Relaxed structures: Pm-3m MgPd(110) on Im-3m W(110)

3 cells of MgPd(110) on 6 of W(110), with [1-1-1] along [1-1-1]; the film is strained by +0.5% and +0.5% in the plane and −0.3% along its normal. The learned potential PET-MAD placed the film on the substrate, for up to three pairs of terminations. DFT then relaxed up to 6 Å on each side of the interface, with the rest of the substrate held and the rest of the film rigid, and the same atoms of each slab alone.

The interface (18 Mg, 18 Pd and 36 W atoms), relaxed in r2SCAN+rVV10:
72
Lattice="-5.4713 0 0 0 -7.7376 0 0 0 38.4" pbc="T T F"
W -4.559 -6.445 6.939
W -1.823 -6.445 6.939
W -5.47 -3.866 6.939
W -2.735 -3.866 6.939
W -3.647 -1.287 6.939
W -0.911 -1.287 6.939
W -5.47 -7.736 9.09
W -2.734 -7.736 9.09
W -3.646 -5.157 9.09
W -0.911 -5.157 9.09
W -4.558 -2.578 9.09
W -1.823 -2.578 9.09
W -4.559 -6.448 11.318
W -1.824 -6.448 11.318
W -2.736 -3.869 11.318
W 0 -3.869 11.318
W -3.647 -1.29 11.318
W -0.912 -1.29 11.318
W -0.915 -5.155 13.546
W -2.733 -0.003 13.546
W -3.646 -5.157 13.554
W -4.559 -2.579 13.557
W -1.824 -2.579 13.551
W -0.001 -0.001 13.554
W -4.56 -6.448 15.764
W -1.824 -6.448 15.793
W -2.738 -3.869 15.8
W 0 -3.859 15.797
W -3.648 -1.299 15.797
W -0.91 -1.29 15.8
W -2.736 -7.712 17.969
W -3.681 -5.158 17.991
W -0.913 -5.183 17.968
W -4.558 -2.578 18.03
W -1.822 -2.578 18.026
W -5.439 -0.001 17.991
Pd -3.07 -3.889 20.238
Pd -0.567 -1.27 20.244
Pd -1.823 -6.449 20.257
Mg -4.56 -6.45 20.426
Mg -0.41 -3.863 20.413
Mg -3.229 -1.297 20.417
Mg -0.966 -7.734 22.567
Mg -2.696 -5.163 22.565
Mg -4.563 -2.58 22.615
Pd -1.826 -2.582 22.581
Pd -3.691 -7.718 22.673
Pd -5.443 -5.18 22.672
Pd -1.834 -6.451 24.83
Pd -3.658 -3.884 24.822
Mg -0.927 -3.859 24.821
Mg -2.737 -1.306 24.821
Pd -0.006 -1.281 24.822
Mg -4.569 -6.451 24.853
Mg -2.746 -5.162 27.043
Pd -0.011 -5.162 27.043
Mg -4.57 -2.583 27.043
Pd -1.834 -2.583 27.043
Pd -3.658 -0.004 27.043
Mg -0.922 -0.004 27.043
Mg -4.57 -6.451 29.221
Mg -0.922 -3.872 29.221
Mg -2.746 -1.293 29.221
Pd -1.835 -6.451 29.252
Pd -3.659 -3.872 29.252
Pd -0.011 -1.293 29.252
Pd -0.012 -5.16 31.305
Pd -1.836 -2.581 31.305
Pd -3.66 -0.002 31.305
Mg -2.747 -5.159 31.524
Mg -4.57 -2.58 31.524
Mg -0.923 -0.001 31.524

The strained slab of Pm-3m MgPd(110) alone (18 Mg and 18 Pd atoms), relaxed in r2SCAN+rVV10:
36
Lattice="-5.4713 0 0 0 -7.7376 0 0 0 25.6" pbc="T T F"
Mg -4.571 -6.448 7.125
Mg -0.924 -3.869 7.125
Mg -2.747 -1.289 7.125
Pd -1.835 -6.448 7.424
Pd -3.66 -3.868 7.424
Pd -0.012 -1.289 7.424
Pd -0.013 -5.159 9.439
Pd -1.837 -2.58 9.439
Pd -3.66 -0.001 9.44
Mg -2.749 -5.159 9.513
Mg -4.572 -2.58 9.514
Mg -0.925 -0.001 9.514
Mg -4.573 -6.449 11.669
Pd -1.838 -6.45 11.715
Pd -3.661 -3.87 11.715
Mg -0.925 -3.87 11.669
Mg -2.749 -1.291 11.669
Pd -0.013 -1.291 11.715
Mg -2.751 -5.161 13.903
Pd -0.015 -5.161 13.903
Mg -4.574 -2.582 13.903
Pd -1.839 -2.582 13.903
Pd -3.662 -0.003 13.903
Mg -0.927 -0.003 13.903
Mg -4.574 -6.45 16.081
Pd -1.839 -6.45 16.113
Pd -3.663 -3.871 16.113
Mg -0.927 -3.871 16.081
Mg -2.75 -1.292 16.081
Pd -0.015 -1.292 16.113
Pd -0.017 -5.159 18.166
Pd -1.841 -2.58 18.166
Pd -3.664 -0.001 18.166
Mg -2.751 -5.158 18.384
Mg -4.575 -2.579 18.384
Mg -0.927 0 18.384
